Relaxed point defects in Ti8C2N (C2/m)

Each is one defect in a periodic cell, named by the atoms that it adds and removes. Nearby atoms may have rearranged, and its site needn't be the most stable one. Unless it was free, the lattice is the bulk crystal's, which may come from another functional.

Sr in place of one Ti atom (C12N6SrTi47), relaxed in r2SCAN:
66
Lattice="9.5002 0 0.0091 -4.6342 -3.5409 -9.074 0.1159 7.0819 -9.0695" pbc="T T T"
Ti -0.684 3.387 -17.036
C 1.323 3.55 -17.005
Ti 3.332 3.566 -16.967
C -0.921 3.568 -14.825
Ti -0.708 1.454 -14.731
Ti 3.88 2.069 -14.668
Ti -2.932 3.215 -14.673
Ti 1.233 3.55 -14.729
N 0.177 0.011 -13.59
N 4.886 3.535 -13.58
Ti 5.959 5.024 -12.571
Ti 1.211 1.468 -12.52
Ti 5.806 2.078 -12.451
Ti -0.881 3.484 -12.494
C 1.213 3.537 -12.474
Ti 1.119 5.61 -12.548
C -3.53 0.002 -12.448
Ti 3.871 -0.04 -12.448
Ti -1.497 0.139 -12.439
Ti 3.248 3.628 -12.397
Ti 6.515 3.432 -10.254
Ti 3.924 -2.119 -10.18
Ti -0.864 -1.444 -10.17
Ti 1.804 -0.09 -10.236
C 3.84 -0.031 -10.177
Ti 5.92 0.109 -10.215
Ti -0.788 1.46 -10.196
C -0.948 3.515 -10.233
Ti 1.156 3.573 -10.223
Ti 3.931 5.008 -10.187
Ti 8.522 5.569 -10.207
Ti 3.823 2.076 -10.129
N 0.139 0.009 -9.071
N 4.847 3.574 -9.09
N 0.06 6.969 -9.142
Ti 1.055 -1.455 -7.959
Ti 1.164 1.463 -7.997
Ti 5.918 5.012 -8.011
Ti 0.977 5.53 -8.011
Ti 3.834 0.044 -7.922
C 5.904 0.228 -7.941
Ti -1.52 0.292 -7.91
Ti 5.774 2.211 -7.911
Ti -0.949 3.472 -7.941
C 1.158 3.514 -7.928
Ti 3.197 3.66 -7.883
Sr -3.263 -2.141 -7.805
Ti 1.733 -0.033 -5.72
C 3.771 -0.005 -5.687
Ti 6.477 3.462 -5.688
C 8.51 3.535 -5.652
Ti 3.795 -2.09 -5.585
Ti -0.905 -1.457 -5.592
Ti 5.854 0.164 -5.599
Ti -0.87 1.471 -5.627
Ti 3.775 2.09 -5.575
Ti 1.102 3.586 -5.641
N 0.078 0.024 -4.535
Ti 3.758 -0.019 -3.405
C 5.862 0.013 -3.379
Ti 7.903 0.103 -3.352
Ti 1.094 1.467 -3.415
Ti 5.729 2.098 -3.398
Ti 1.609 -0.219 -1.246
Ti 5.799 0.038 -1.152
C 3.648 0.028 -1.111

Sr in place of one C atom (C11N6SrTi48), relaxed in r2SCAN:
66
Lattice="9.5002 0 0.0091 -4.6342 -3.5409 -9.074 0.1159 7.0819 -9.0695" pbc="T T T"
Ti -0.876 3.544 -17.39
C 1.23 3.542 -16.979
Ti 3.356 3.544 -16.955
Ti -3.186 3.56 -14.883
Ti 1.726 3.538 -14.77
Ti -0.893 1.161 -14.732
Ti 3.943 2.078 -14.662
Sr -0.697 3.54 -14.612
N 4.885 3.539 -13.544
Ti 1.114 5.594 -12.567
C -3.518 0.022 -12.454
Ti 1.111 1.477 -12.534
Ti 5.967 2.095 -12.514
C 1.115 3.535 -12.518
Ti 5.966 4.987 -12.523
Ti -1.48 -0.014 -12.399
Ti 3.878 0.009 -12.448
Ti 3.23 3.532 -12.397
Ti -0.979 3.546 -12.053
Ti 1.772 0.019 -10.263
Ti -0.865 -1.456 -10.211
C 3.81 0.002 -10.199
Ti 5.911 0.024 -10.195
Ti 3.871 2.072 -10.153
Ti 1.181 3.527 -10.16
Ti 6.493 3.553 -10.192
Ti 3.872 4.986 -10.196
Ti 3.873 -2.066 -10.144
Ti -0.881 1.454 -10.111
Ti -0.872 5.634 -10.101
C -0.945 3.546 -10.036
N 0.118 -0.018 -9.082
N 4.84 3.548 -9.066
Ti -3.591 -2.076 -8.039
Ti 1.064 -1.489 -7.988
Ti 1.09 1.453 -7.972
Ti 5.832 2.076 -7.96
Ti 5.784 5.035 -7.954
Ti 1.166 5.617 -8.012
Ti -1.539 0.023 -7.896
Ti 3.82 0 -7.947
C 5.919 0.005 -7.932
Ti -0.926 3.549 -7.894
C 1.174 3.533 -7.902
Ti 3.208 3.483 -7.882
Ti -0.997 -1.158 -5.672
Ti 1.724 0.014 -5.74
C 3.759 -0.023 -5.686
Ti 5.869 -0.003 -5.67
Ti 1.115 3.534 -5.652
Ti 6.47 3.542 -5.72
Ti 3.822 -2.078 -5.597
Ti -0.968 1.516 -5.611
Ti 3.794 2.026 -5.611
C 8.504 3.565 -5.641
N 0.081 0.072 -4.526
N 4.827 3.475 -4.511
Ti 1.053 1.486 -3.453
Ti 3.779 -0.011 -3.428
C 5.887 -0.016 -3.411
Ti 5.82 2.065 -3.438
Ti 7.923 0.012 -3.315
Ti 1.636 -0.019 -1.268
C 3.702 -0.006 -1.285
Ti 5.825 -0.016 -1.167
N 0.032 0.01 -0.015

Sr in place of one N atom (C12N5SrTi48), relaxed in r2SCAN:
66
Lattice="9.5002 0 0.0091 -4.6342 -3.5409 -9.074 0.1159 7.0819 -9.0695" pbc="T T T"
Ti 3.255 2.706 -17.037
Ti -0.73 3.389 -17.024
C 1.36 3.517 -17.02
C -0.886 3.522 -14.778
Ti -2.934 3.581 -14.789
Ti -0.862 1.444 -14.657
Ti 3.977 2.039 -14.659
Ti 1.248 3.468 -14.737
Ti 3.817 4.987 -14.403
N 4.941 3.496 -13.567
C -3.494 -0.041 -12.47
Ti 3.893 0.055 -12.503
Ti 1.122 1.434 -12.534
Ti 5.974 2.042 -12.519
Ti -0.854 3.547 -12.505
C 1.249 3.507 -12.47
Ti 5.857 4.963 -12.468
Ti 1.229 5.579 -12.514
Ti -1.465 -0.119 -12.418
Ti 3.278 3.341 -12.38
Ti 3.645 -2.029 -10.671
Ti 1.782 0.086 -10.269
Ti -0.761 5.587 -10.283
Ti -0.836 -1.462 -10.164
C 3.827 -0.04 -10.188
Ti 5.914 -0.039 -10.213
Ti -0.881 1.48 -10.208
Ti 3.951 2.086 -10.184
C -0.9 3.538 -10.25
Ti 1.191 3.471 -10.23
Ti 6.565 3.691 -10.219
Ti 3.82 4.995 -10.165
N 0.113 0.02 -9.099
N 4.865 3.554 -9.106
Sr 4.086 -2.005 -8.053
Ti 0.958 -1.498 -7.989
Ti 1.078 1.456 -8.004
Ti 5.847 2.105 -8.029
Ti -0.891 3.5 -7.954
Ti 1.211 5.562 -7.999
Ti -2.732 -1.89 -7.942
C 5.88 -0.008 -7.929
Ti -1.512 0.231 -7.894
Ti 3.767 0.519 -7.928
Ti 3.225 3.406 -7.879
C 1.195 3.521 -7.931
Ti 5.643 4.969 -7.911
Ti 1.725 0.039 -5.754
Ti 6.48 3.598 -5.756
Ti -0.854 -1.485 -5.691
C 3.765 -0.037 -5.722
Ti 5.847 -0.049 -5.673
C 8.528 3.518 -5.668
Ti 3.856 2.077 -5.596
Ti 1.126 3.49 -5.645
Ti -0.93 1.465 -5.549
N 0.107 -0.064 -4.559
N 4.835 3.522 -4.537
Ti 5.854 2.033 -3.48
Ti 7.895 -0.257 -3.444
Ti 3.754 0.027 -3.395
C 5.86 -0.039 -3.404
Ti 1.017 1.413 -3.422
Ti 1.624 0.102 -1.154
Ti 5.784 -0.076 -1.145
C 3.661 -0.008 -1.148
